Relaxed structures: P41212 SiO2(101) on P-3m1 TiS2(0001)

2 cells of SiO2(101) on 9 of TiS2(0001), with [1-1-1] along [11-20]; the film is strained by +4.8% and +3.3% in the plane and +0.6% along its normal. The learned potential PET-MAD placed the film on the substrate, for up to three pairs of terminations. DFT then relaxed up to 6 Å on each side of the interface, with the rest of the substrate held and the rest of the film rigid, and the same atoms of each slab alone.

The interface (80 O, 72 S, 40 Si and 36 Ti atoms), relaxed in r2SCAN+rVV10:
228
Lattice="10.2365 0 0 -5.1183 8.8651 0 0 0 56" pbc="T T F"
S 1.704 0.979 7.319
S 5.116 0.979 7.319
S 8.529 0.979 7.319
S -0.002 3.934 7.319
S 3.41 3.934 7.319
S 6.822 3.934 7.319
S -1.708 6.889 7.319
S 1.704 6.889 7.319
S 5.116 6.889 7.319
Ti 1.701 2.942 8.73
Ti 5.113 2.942 8.73
Ti 8.525 2.942 8.73
Ti -0.005 5.897 8.73
Ti 3.407 5.897 8.73
Ti 6.819 5.897 8.73
Ti -1.711 8.852 8.73
Ti 1.701 8.852 8.73
Ti 5.113 8.852 8.73
S -0.002 1.965 10.134
S 3.41 1.965 10.134
S 6.823 1.965 10.134
S -1.708 4.92 10.134
S 1.704 4.92 10.134
S 5.117 4.92 10.134
S -3.414 7.875 10.134
S -0.002 7.875 10.134
S 3.41 7.875 10.134
S 1.706 0.985 13.044
S 5.118 0.985 13.044
S 8.53 0.985 13.044
S 0 3.94 13.044
S 3.412 3.94 13.044
S 6.824 3.94 13.044
S -1.706 6.895 13.044
S 1.706 6.895 13.044
S 5.118 6.895 13.044
Ti 0 0 14.451
Ti 3.412 0 14.451
Ti 6.824 0 14.451
Ti -1.706 2.955 14.451
Ti 1.706 2.955 14.451
Ti 5.118 2.955 14.451
Ti -3.412 5.91 14.451
Ti 0 5.91 14.451
Ti 3.412 5.91 14.451
S 0 1.97 15.857
S 3.412 1.97 15.857
S 6.824 1.97 15.857
S -1.706 4.925 15.857
S 1.706 4.925 15.857
S 5.118 4.925 15.857
S -3.412 7.88 15.857
S 0 7.88 15.857
S 3.412 7.88 15.857
S 1.706 0.985 18.768
S 5.118 0.985 18.768
S 8.53 0.985 18.768
S 0 3.94 18.768
S 3.412 3.94 18.768
S 6.824 3.94 18.768
S -1.706 6.895 18.768
S 1.706 6.895 18.768
S 5.118 6.895 18.768
Ti 0 0 20.175
Ti 3.412 0 20.175
Ti 6.824 0 20.175
Ti -1.706 2.955 20.175
Ti 1.706 2.955 20.175
Ti 5.118 2.955 20.175
Ti -3.412 5.91 20.175
Ti 0 5.91 20.175
Ti 3.412 5.91 20.175
S 0 1.97 21.581
S 3.412 1.97 21.581
S 6.824 1.97 21.581
S -1.706 4.925 21.581
S 1.706 4.925 21.581
S 5.118 4.925 21.581
S -3.412 7.88 21.581
S 0 7.88 21.581
S 3.412 7.88 21.581
S -1.768 6.848 24.319
S 5.197 1.054 24.425
S 6.826 3.898 24.491
S 1.815 6.924 24.473
S 5.066 6.936 24.53
S 8.496 0.947 24.628
S 1.68 1.141 24.575
S 0.125 3.862 24.57
S 3.286 3.908 24.699
Ti -0.006 5.971 25.717
Ti -1.675 8.822 25.679
Ti -1.596 3.067 25.835
Ti -3.397 5.925 25.789
Ti 1.575 8.848 25.829
Ti 0.157 0.049 25.877
Ti 5.06 3.03 25.889
Ti 3.413 5.885 25.965
Ti 1.737 2.979 26.563
S -0.055 7.858 27.09
S 3.667 1.732 27.225
S -1.691 4.977 27.218
S -3.326 7.875 27.225
S -0.229 1.863 27.325
S 5.162 4.924 27.297
S 1.605 5.278 27.307
S 6.771 2.084 27.562
S 3.543 7.733 27.701
O 1.874 3.065 28.448
O -0.233 7.91 28.719
Si 6.788 2.592 29.729
O -2.277 6.485 29.825
Si 3.918 7.164 29.806
Si 1.876 2.465 29.91
Si -0.773 7.031 29.983
O 0.632 1.45 30.076
O 8.292 2.194 30.13
O 6.599 4.163 30.12
O 5.354 6.479 30.105
O 3.178 1.547 30.153
O 0.172 5.763 30.282
O 2.776 6.18 30.393
Si 6.725 5.738 30.549
O 5.736 1.683 30.577
O 3.851 8.562 30.624
Si 9.435 1.243 30.747
O 1.815 3.734 30.933
Si 1.544 5.325 31.02
Si 4.349 0.964 31.067
O -0.65 8.206 31.098
O -3.182 5.948 32.139
O -0.564 1.703 32.268
O 3.885 1.287 32.572
O 1.294 5.644 32.579
Si -3.287 5.732 33.742
Si -0.729 1.305 33.8
O 8.009 0.722 33.91
O 5.445 5.173 33.912
Si 3.967 1.564 34.138
Si 1.408 5.996 34.138
O 0.362 0.176 34.203
O -2.197 4.608 34.203
O 3.721 3.158 34.299
O 1.162 7.59 34.299
O 5.487 1.22 34.588
O 2.928 5.652 34.588
Si 6.747 0.211 34.745
O -0.495 2.639 34.681
Si 4.188 4.644 34.745
O -3.054 7.071 34.681
O 2.874 0.73 35.006
O 0.315 5.163 35.006
Si -0.942 4.135 35.111
Si -3.501 8.568 35.111
O 7.214 0.197 36.286
O 4.655 4.63 36.286
O -1.446 4.063 36.638
O -4.006 8.496 36.638
Si 4.338 4.226 37.813
Si 1.778 8.659 37.813
O 2.82 3.651 37.911
O 0.26 8.084 37.911
Si 1.333 0.043 38.178
O 5.406 3.088 38.243
Si -1.226 4.476 38.178
O 2.846 7.52 38.243
O 1.088 1.637 38.339
O -1.471 6.07 38.339
O 0.294 4.132 38.628
O -2.265 8.564 38.628
O 7.108 1.118 38.721
O 4.548 5.551 38.721
Si 1.554 3.123 38.785
Si -1.005 7.556 38.785
O 7.917 3.642 39.046
O 5.358 8.075 39.046
Si 6.661 2.615 39.151
Si 4.102 7.047 39.151
O 2.022 3.109 40.326
O -0.538 7.542 40.326
O 6.157 2.543 40.678
O 3.597 6.975 40.678
Si 1.704 2.705 41.853
Si -0.855 7.138 41.853
O 0.186 2.131 41.951
O -2.373 6.563 41.951
Si 6.377 2.955 42.218
Si 3.818 7.388 42.218
O 2.772 1.567 42.283
O 0.213 6 42.283
O 8.691 0.117 42.379
O 6.132 4.549 42.379
O 7.897 2.611 42.668
O 5.338 7.044 42.668
Si 9.157 1.603 42.825
O 1.915 4.03 42.761
Si 6.598 6.035 42.825
O -0.644 8.463 42.761
O 5.289 2.127 43.098
O 2.73 6.56 43.098
Si 4.034 1.099 43.172
Si 1.475 5.531 43.172
O -0.659 1.587 44.368
O -3.218 6.02 44.368
O 3.614 1.063 44.739
O 1.055 5.495 44.739
Si -0.536 1.241 45.93
Si -3.095 5.674 45.93
O 0.663 0.213 46.114
O -1.896 4.646 46.114
O 8.232 0.439 46.283
Si 3.938 1.283 46.287
O 5.673 4.872 46.283
Si 1.378 5.715 46.287
O 5.572 1.004 46.519
Si 4.209 4.421 46.489
O 3.013 5.436 46.519
Si 1.65 8.854 46.489
O 3.83 2.909 46.593
O 1.271 7.341 46.593
O -0.462 2.558 46.791
O -3.021 6.991 46.791
O 3.022 0.479 47.272
O 0.463 4.912 47.272
Si -0.98 4.02 47.369
Si -3.539 8.453 47.369
O -1.718 4.006 48.715
O -4.278 8.439 48.715

The strained slab of P41212 SiO2(101) alone (80 O and 40 Si atoms), relaxed in r2SCAN+rVV10:
120
Lattice="10.2365 0 0 -5.1183 8.8651 0 0 0 33.6" pbc="T T F"
O 2.361 3.426 6.753
O -0.202 7.858 6.766
O 0.342 1.954 8.031
Si 1.882 2.694 7.998
O -2.229 6.38 8.03
Si -0.689 7.12 8.007
O 2.753 1.394 8.571
O 7.994 1.675 8.593
O 0.184 5.819 8.576
O 5.423 6.101 8.599
Si 6.694 2.511 8.773
Si 4.131 6.951 8.771
O 6.895 4.053 8.876
O 4.347 8.492 8.873
Si -0.689 1.284 8.993
O 5.345 1.81 9.01
Si -3.258 5.71 8.995
O 2.773 6.266 9.003
O 1.764 3.735 9.329
O -0.813 8.157 9.339
Si 3.987 0.853 9.393
Si 1.428 5.292 9.392
O -0.495 1.649 10.549
O -3.057 6.079 10.549
O 3.762 1.204 10.952
O 1.205 5.635 10.952
Si -0.715 1.321 12.118
Si -3.274 5.753 12.118
O 8.002 0.755 12.223
O 5.443 5.187 12.223
O 0.358 0.184 12.547
Si 3.963 1.573 12.482
O -2.201 4.617 12.547
Si 1.404 6.005 12.482
O 3.717 3.167 12.643
O 1.158 7.599 12.643
O 5.483 1.228 12.932
O 2.924 5.661 12.932
O -0.499 2.648 13.025
O -3.058 7.08 13.025
Si 6.743 0.22 13.089
Si 4.184 4.653 13.089
O 2.87 0.739 13.35
O 0.311 5.171 13.35
Si -0.946 4.144 13.455
Si -3.505 8.576 13.455
O 7.21 0.206 14.63
O 4.651 4.639 14.63
O -1.45 4.072 14.982
O -4.01 8.505 14.982
Si 4.333 4.235 16.157
Si 1.774 8.667 16.157
O 2.816 3.66 16.255
O 0.256 8.093 16.255
Si 1.329 0.052 16.522
Si -1.23 4.484 16.522
O 5.402 3.096 16.587
O 2.842 7.529 16.587
O 1.084 1.646 16.683
O -1.475 6.079 16.683
O 0.29 4.14 16.972
O -2.269 8.573 16.972
O 7.104 1.127 17.065
Si 1.55 3.132 17.129
O 4.544 5.56 17.065
Si -1.009 7.565 17.129
O 7.913 3.651 17.39
O 5.354 8.084 17.39
Si 6.657 2.623 17.494
Si 4.098 7.056 17.494
O 2.017 3.118 18.67
O -0.542 7.551 18.67
O 6.153 2.551 19.022
O 3.593 6.984 19.022
Si 1.7 2.714 20.197
Si -0.859 7.147 20.197
O 0.182 2.139 20.295
O -2.377 6.572 20.295
O 2.768 1.576 20.627
Si 6.373 2.964 20.562
O 0.209 6.008 20.627
Si 3.814 7.396 20.562
O 8.687 0.126 20.723
O 6.128 4.558 20.723
O 7.893 2.62 21.012
O 5.334 7.052 21.012
O 1.911 4.039 21.105
O -0.648 8.472 21.105
Si 9.153 1.612 21.169
Si 6.594 6.044 21.169
O 5.285 2.136 21.442
O 2.726 6.569 21.442
Si 4.03 1.107 21.516
Si 1.471 5.54 21.516
O -0.663 1.596 22.712
O -3.222 6.029 22.712
O 3.61 1.071 23.083
O 1.051 5.504 23.083
Si -0.539 1.25 24.274
Si -3.099 5.683 24.274
O 0.659 0.222 24.458
O -1.9 4.655 24.458
O 8.228 0.448 24.627
Si 3.933 1.292 24.631
O 5.669 4.881 24.627
Si 1.374 5.724 24.631
Si 4.205 4.43 24.833
Si 1.646 8.863 24.833
O 5.568 1.012 24.862
O 3.826 2.918 24.937
O 3.009 5.445 24.862
O 1.267 7.35 24.937
O -0.466 2.567 25.135
O -3.025 7 25.135
O 3.018 0.488 25.616
O 0.459 4.921 25.616
Si -0.984 4.029 25.713
Si -3.543 8.461 25.713
O -1.722 4.015 27.059
O -4.282 8.448 27.059
